Relaxed crystal structures

HfSnF6 (Fm-3m), relaxed in r2SCAN0:
{"group": "Fm-3m", "cell": {"a": 8.789}, "sites": [["Hf", "4a", 0, 0, 0], ["Sn", "4b", 0.5, 0.5, 0.5], ["F", "24e", 0.2272, 0, 0]]}

Hf7Sn8VF48 (I4/mmm), relaxed in r2SCAN0:
{"group": "I4/mmm", "cell": {"a": 12.31, "c": 17.465}, "sites": [["Hf", "2a", 0, 0, 0], ["Hf", "4c", 0, 0.5, 0], ["Hf", "8f", 0.25, 0.25, 0.25], ["Sn", "4d", 0, 0.5, 0.25], ["Sn", "4e", 0, 0, 0.2402], ["Sn", "8h", 0.2609, 0.2609, 0], ["V", "2b", 0, 0, 0.5], ["F", "4e", 0, 0, 0.1171], ["F", "4e", 0, 0, 0.3998], ["F", "8g", 0, 0.5, 0.114], ["F", "8h", 0.1136, 0.1136, 0], ["F", "8h", 0.3917, 0.3917, 0], ["F", "16k", 0.1358, 0.6358, 0.25], ["F", "16l", 0.1159, 0.387, 0], ["F", "16m", 0.1373, 0.1373, 0.2248], ["F", "16m", 0.2253, 0.2253, 0.3617]]}

Hf7Sn8OsF48 (I4/mmm), relaxed in r2SCAN0:
{"group": "I4/mmm", "cell": {"a": 12.352, "c": 17.49}, "sites": [["Hf", "2a", 0, 0, 0], ["Hf", "4c", 0, 0.5, 0], ["Hf", "8f", 0.25, 0.25, 0.25], ["Sn", "4d", 0, 0.5, 0.25], ["Sn", "4e", 0, 0, 0.2406], ["Sn", "8h", 0.2573, 0.2573, 0], ["Os", "2b", 0, 0, 0.5], ["F", "4e", 0, 0, 0.1164], ["F", "4e", 0, 0, 0.3929], ["F", "8g", 0, 0.5, 0.1139], ["F", "8h", 0.1133, 0.1133, 0], ["F", "8h", 0.3873, 0.3873, 0], ["F", "16k", 0.136, 0.636, 0.25], ["F", "16l", 0.1152, 0.3869, 0], ["F", "16m", 0.1374, 0.1374, 0.2268], ["F", "16m", 0.2278, 0.2278, 0.3621]]}

Hf7Sn8TaF48 (I4/mmm), relaxed in r2SCAN0:
{"group": "I4/mmm", "cell": {"a": 12.377, "c": 17.512}, "sites": [["Hf", "2a", 0, 0, 0], ["Hf", "4c", 0, 0.5, 0], ["Hf", "8f", 0.25, 0.25, 0.25], ["Sn", "4d", 0, 0.5, 0.25], ["Sn", "4e", 0, 0, 0.2396], ["Sn", "8h", 0.256, 0.256, 0], ["Ta", "2b", 0, 0, 0.5], ["F", "4e", 0, 0, 0.1161], ["F", "4e", 0, 0, 0.3918], ["F", "8g", 0, 0.5, 0.1138], ["F", "8h", 0.1128, 0.1128, 0], ["F", "8h", 0.3846, 0.3846, 0], ["F", "16k", 0.1362, 0.6362, 0.25], ["F", "16l", 0.1153, 0.3874, 0], ["F", "16m", 0.1376, 0.1376, 0.2267], ["F", "16m", 0.2275, 0.2275, 0.3619]]}

Hf7Sn8TcF48 (Fm-3m), relaxed in r2SCAN0:
{"group": "Fm-3m", "cell": {"a": 17.535}, "sites": [["Hf", "4a", 0, 0, 0], ["Hf", "24d", 0, 0.25, 0.25], ["Sn", "8c", 0.25, 0.25, 0.25], ["Sn", "24e", 0.2517, 0, 0], ["Tc", "4b", 0.5, 0.5, 0.5], ["F", "24e", 0.1142, 0, 0], ["F", "24e", 0.3899, 0, 0], ["F", "48g", 0.1137, 0.25, 0.25], ["F", "96j", 0, 0.1362, 0.2497]]}

Hf7Sn8NbF48 (I4/mmm), relaxed in r2SCAN0:
{"group": "I4/mmm", "cell": {"a": 12.376, "c": 17.512}, "sites": [["Hf", "2a", 0, 0, 0], ["Hf", "4c", 0, 0.5, 0], ["Hf", "8f", 0.25, 0.25, 0.25], ["Sn", "4d", 0, 0.5, 0.25], ["Sn", "4e", 0, 0, 0.2394], ["Sn", "8h", 0.2562, 0.2562, 0], ["Nb", "2b", 0, 0, 0.5], ["F", "4e", 0, 0, 0.1162], ["F", "4e", 0, 0, 0.3922], ["F", "8g", 0, 0.5, 0.1139], ["F", "8h", 0.1128, 0.1128, 0], ["F", "8h", 0.3847, 0.3847, 0], ["F", "16k", 0.1362, 0.6362, 0.25], ["F", "16l", 0.1153, 0.3874, 0], ["F", "16m", 0.1376, 0.1376, 0.2266], ["F", "16m", 0.2273, 0.2273, 0.3619]]}

Hf7TiSn8F48 (Fm-3m), relaxed in r2SCAN0:
{"group": "Fm-3m", "cell": {"a": 17.507}, "sites": [["Hf", "4a", 0, 0, 0], ["Hf", "24d", 0, 0.25, 0.25], ["Ti", "4b", 0.5, 0.5, 0.5], ["Sn", "8c", 0.25, 0.25, 0.25], ["Sn", "24e", 0.253, 0, 0], ["F", "24e", 0.1145, 0, 0], ["F", "24e", 0.3935, 0, 0], ["F", "48g", 0.1138, 0.25, 0.25], ["F", "96j", 0, 0.136, 0.2497]]}

Hf7Sn8RuF48 (I4/mmm), relaxed in r2SCAN0:
{"group": "I4/mmm", "cell": {"a": 12.337, "c": 17.477}, "sites": [["Hf", "2a", 0, 0, 0], ["Hf", "4c", 0, 0.5, 0], ["Hf", "8f", 0.25, 0.25, 0.25], ["Sn", "4d", 0, 0.5, 0.25], ["Sn", "4e", 0, 0, 0.2406], ["Sn", "8h", 0.2585, 0.2585, 0], ["Ru", "2b", 0, 0, 0.5], ["F", "4e", 0, 0, 0.1166], ["F", "4e", 0, 0, 0.3944], ["F", "8g", 0, 0.5, 0.1139], ["F", "8h", 0.1134, 0.1134, 0], ["F", "8h", 0.3883, 0.3883, 0], ["F", "16k", 0.136, 0.636, 0.25], ["F", "16l", 0.1154, 0.3869, 0], ["F", "16m", 0.1373, 0.1373, 0.2262], ["F", "16m", 0.2271, 0.2271, 0.362]]}

Hf7ZrSn8F48 (Fm-3m), relaxed in r2SCAN0:
{"group": "Fm-3m", "cell": {"a": 17.589}, "sites": [["Hf", "4a", 0, 0, 0], ["Hf", "24d", 0, 0.25, 0.25], ["Zr", "4b", 0.5, 0.5, 0.5], ["Sn", "8c", 0.25, 0.25, 0.25], ["Sn", "24e", 0.2498, 0, 0], ["F", "24e", 0.1135, 0, 0], ["F", "24e", 0.3859, 0, 0], ["F", "48g", 0.1136, 0.25, 0.25], ["F", "96j", 0, 0.1365, 0.25]]}
